Relaxed structures: Bi5Sb7

The outermost plane of Sb on both faces of a (010) film of Bi5Sb7 was replaced by P, As or Sn. The film has 24 atoms in its cell. They relaxed, at the in-plane lattice that an earlier step gave it.

A (010) film of Bi5Sb7, about 13 Å thick ({11-20} on the underlying hexagonal axes), relaxed in PBEsol:
24
Lattice="8.0198 0.0023 0 -2.4347 7.2173 0 0 0 24.0619" pbc="T T F"
Sb 5.72 1.719 6.363
Sb 0.594 5.455 6.375
Bi 0.112 0.116 6.933
Bi 2.931 3.749 6.935
Sb 4.184 0.105 8.277
Bi -1.057 3.707 8.268
Sb 1.808 1.751 8.841
Sb 4.532 5.409 8.867
Sb 5.646 1.85 10.724
Sb 0.425 5.472 10.711
Bi 0.017 0.181 11.368
Bi 2.801 3.786 11.351
Bi 4.018 0.178 12.711
Bi -1.2 3.789 12.694
Sb 4.428 5.458 13.337
Sb 1.643 1.864 13.351
Sb 5.75 1.8 15.195
Sb 0.59 5.359 15.22
Bi 0.161 0.099 15.794
Sb 2.967 3.714 15.785
Bi 4.149 0.14 17.127
Bi -1.106 3.724 17.129
Sb 1.812 1.847 17.687
Sb 4.503 5.328 17.699

A (010) film of Bi5Sb7, about 13 Å thick ({11-20} on the underlying hexagonal axes), relaxed in r2SCAN:
24
Lattice="8.0198 0.0023 0 -2.4347 7.2173 0 0 0 24.0619" pbc="T T F"
Sb 5.721 1.735 6.201
Sb 0.575 5.452 6.211
Bi 0.102 0.124 6.748
Bi 2.923 3.765 6.739
Sb 4.153 0.122 8.096
Bi -1.083 3.721 8.126
Sb 1.807 1.768 8.648
Sb 4.523 5.417 8.683
Sb 5.681 1.834 10.743
Sb 0.452 5.437 10.734
Bi 0.038 0.159 11.353
Bi 2.822 3.765 11.353
Bi 4.04 0.157 12.709
Bi -1.18 3.767 12.709
Sb 1.67 1.828 13.328
Sb 4.464 5.443 13.319
Sb 5.74 1.809 15.379
Sb 0.589 5.376 15.413
Bi 0.134 0.112 15.936
Sb 2.936 3.731 15.966
Bi 4.14 0.156 17.323
Bi -1.115 3.733 17.314
Sb 1.793 1.844 17.851
Sb 4.504 5.344 17.86

A (010) film of Bi5Sb7, about 13 Å thick ({11-20} on the underlying hexagonal axes), with P for the outermost Sb, relaxed in PBEsol:
24
Lattice="8.0198 0.0023 0 -2.4347 7.2173 0 0 0 24.365" pbc="T T F"
P 5.771 1.654 6.931
Bi 7.943 0.218 7.047
Bi 2.759 3.892 7.032
P 0.693 5.465 6.97
Sb 4.212 0.1 8.464
Bi -1.08 3.674 8.459
Sb 1.839 1.747 8.918
Sb 4.542 5.387 8.974
Sb 5.712 1.855 10.925
Sb 0.464 5.42 10.89
Bi 0.061 0.161 11.443
Bi 2.818 3.729 11.448
Bi 4.035 0.12 12.917
Bi -1.156 3.77 12.922
Sb 4.494 5.464 13.44
Sb 1.682 1.811 13.475
Sb 5.76 1.778 15.391
Sb 0.622 5.356 15.447
Bi 0.137 0.066 15.906
Sb 2.995 3.709 15.901
Bi 3.976 0.283 17.333
Bi 6.726 3.827 17.318
P 1.91 1.856 17.395
P 4.554 5.263 17.434

A (010) film of Bi5Sb7, about 13 Å thick ({11-20} on the underlying hexagonal axes), with P for the outermost Sb, relaxed in r2SCAN:
24
Lattice="8.0198 0.0023 0 -2.4347 7.2173 0 0 0 24.365" pbc="T T F"
P 5.763 1.662 6.816
Bi 2.752 3.914 6.822
P 0.675 5.483 6.846
Bi -0.072 0.215 6.857
Sb 4.17 0.095 8.332
Bi -1.133 3.641 8.371
Sb 1.84 1.771 8.713
Sb 4.532 5.39 8.779
Sb 0.495 5.403 10.94
Sb 5.754 1.864 10.96
Bi 0.09 0.148 11.404
Bi 2.848 3.714 11.429
Bi 4.065 0.105 12.936
Bi -1.127 3.757 12.961
Sb 1.713 1.795 13.425
Sb 4.537 5.472 13.405
Sb 5.75 1.781 15.586
Sb 0.623 5.38 15.652
Bi 0.084 0.032 15.994
Sb 2.952 3.704 16.033
Bi 3.969 0.306 17.543
P 1.893 1.874 17.519
Bi -1.29 3.824 17.508
P 4.546 5.271 17.549

A (010) film of Bi5Sb7, about 13 Å thick ({11-20} on the underlying hexagonal axes), with As for the outermost Sb, relaxed in PBEsol:
24
Lattice="8.0198 0.0023 0 -2.4347 7.2173 0 0 0 24.365" pbc="T T F"
As 5.76 1.685 6.782
As 0.659 5.453 6.802
Bi -0.008 0.178 7.059
Bi 2.824 3.829 7.052
Sb 4.201 0.104 8.447
Bi -1.061 3.701 8.44
Sb 1.825 1.742 8.948
Sb 4.54 5.392 8.988
Sb 5.68 1.848 10.9
Sb 0.449 5.442 10.88
Bi 0.036 0.168 11.476
Bi 2.811 3.758 11.472
Bi 4.028 0.149 12.893
Bi -1.182 3.776 12.889
Sb 1.666 1.833 13.485
Sb 4.462 5.457 13.465
Sb 5.757 1.783 15.377
Sb 0.608 5.351 15.417
Bi 0.156 0.092 15.925
Sb 2.984 3.713 15.918
Bi 4.041 0.22 17.313
Bi -1.226 3.787 17.306
As 1.876 1.844 17.563
As 4.543 5.294 17.583

A (010) film of Bi5Sb7, about 13 Å thick ({11-20} on the underlying hexagonal axes), with As for the outermost Sb, relaxed in r2SCAN:
24
Lattice="8.0198 0.0023 0 -2.4347 7.2173 0 0 0 24.365" pbc="T T F"
As 5.753 1.7 6.667
As 0.639 5.465 6.679
Bi 2.814 3.845 6.846
Bi -0.015 0.182 6.866
Sb 4.168 0.112 8.312
Bi -1.089 3.701 8.338
Sb 1.824 1.76 8.747
Sb 4.531 5.396 8.796
Sb 5.718 1.842 10.931
Sb 0.475 5.412 10.92
Bi 0.06 0.146 11.445
Bi 2.837 3.739 11.461
Bi 4.055 0.131 12.904
Bi -1.158 3.755 12.92
Sb 1.693 1.803 13.445
Sb 4.5 5.451 13.434
Sb 5.748 1.787 15.569
Sb 0.606 5.369 15.618
Bi 0.128 0.092 16.027
Sb 2.951 3.72 16.053
Bi 4.031 0.237 17.519
Bi -1.232 3.791 17.499
As 1.856 1.856 17.686
As 4.536 5.308 17.698

A (010) film of Bi5Sb7, about 13 Å thick ({11-20} on the underlying hexagonal axes), with Sn for the outermost Sb, relaxed in PBEsol:
24
Lattice="8.0198 0.0023 0 -2.4347 7.2173 0 0 0 24.365" pbc="T T F"
Bi 3.106 3.653 6.338
Bi -2.067 7.209 6.336
Sn 5.68 1.729 7.092
Sn 0.514 5.398 7.16
Sb 1.825 1.771 8.287
Sb 4.585 5.416 8.296
Sb 4.185 0.073 9.001
Bi -1.042 3.613 9.041
Bi -0.052 0.259 10.885
Bi 2.727 3.868 10.862
Sb 5.515 1.941 11.518
Sb 0.304 5.588 11.503
Sb 4.297 5.549 12.847
Sb 1.521 1.979 12.862
Bi 3.944 0.259 13.503
Bi -1.27 3.867 13.48
Bi 0.175 0.004 15.324
Sb 2.967 3.682 15.364
Sb 5.803 1.807 16.069
Sb 0.608 5.38 16.078
Sn 1.731 1.79 17.205
Sn 4.463 5.338 17.273
Bi 4.324 0.044 18.027
Bi -0.85 3.6 18.029

A (010) film of Bi5Sb7, about 13 Å thick ({11-20} on the underlying hexagonal axes), with Sn for the outermost Sb, relaxed in r2SCAN:
24
Lattice="8.0198 0.0023 0 -2.4347 7.2173 0 0 0 24.365" pbc="T T F"
Bi 3.072 3.671 6.089
Bi -2.07 7.201 6.097
Sn 5.667 1.751 6.878
Sn 0.493 5.411 6.965
Sb 1.802 1.785 8.051
Sb 4.572 5.408 8.056
Sb 4.139 0.119 8.773
Bi -1.079 3.634 8.841
Bi -0.016 0.231 10.909
Bi 2.765 3.846 10.901
Sb 5.581 1.918 11.504
Sb 0.353 5.545 11.501
Sb 1.571 1.936 12.864
Sb 4.364 5.526 12.861
Bi 3.983 0.237 13.464
Bi -1.233 3.839 13.456
Bi 0.138 0.025 15.524
Sb 2.922 3.728 15.592
Sb 5.789 1.799 16.309
Sb 0.585 5.394 16.314
Sn 1.71 1.802 17.4
Sn 4.449 5.36 17.487
Bi 4.29 0.062 18.276
Bi -0.852 3.592 18.268
